Relaxed surfaces of Ta3Ni7Te2 (P-4m2)

Miller indices refer to the conventional cell with roughly a = 3.7 Å, c = 14.4 Å. A slab's termination, or an adsorbate's site, needn't be the most stable one. Unless it was free, the lattice is the bulk crystal's, which may come from another functional.

A (001) slab (7 Ni, 3 Ta and 2 Te atoms), relaxed in r2SCAN:
12
Lattice="3.6899 0 0 0 3.6899 0 0 0 26.0666" pbc="T T F"
Te 1.845 0 7.449
Ni 0 0 9.323
Ta 1.845 1.845 9.493
Ni 1.845 0 11.247
Ni 0 1.845 11.191
Ta 0 0 13.033
Ni 1.845 1.845 13.033
Ni 0 1.845 14.82
Ni 1.845 0 14.875
Ta 1.845 1.845 16.574
Ni 0 0 16.744
Te 0 1.845 18.617
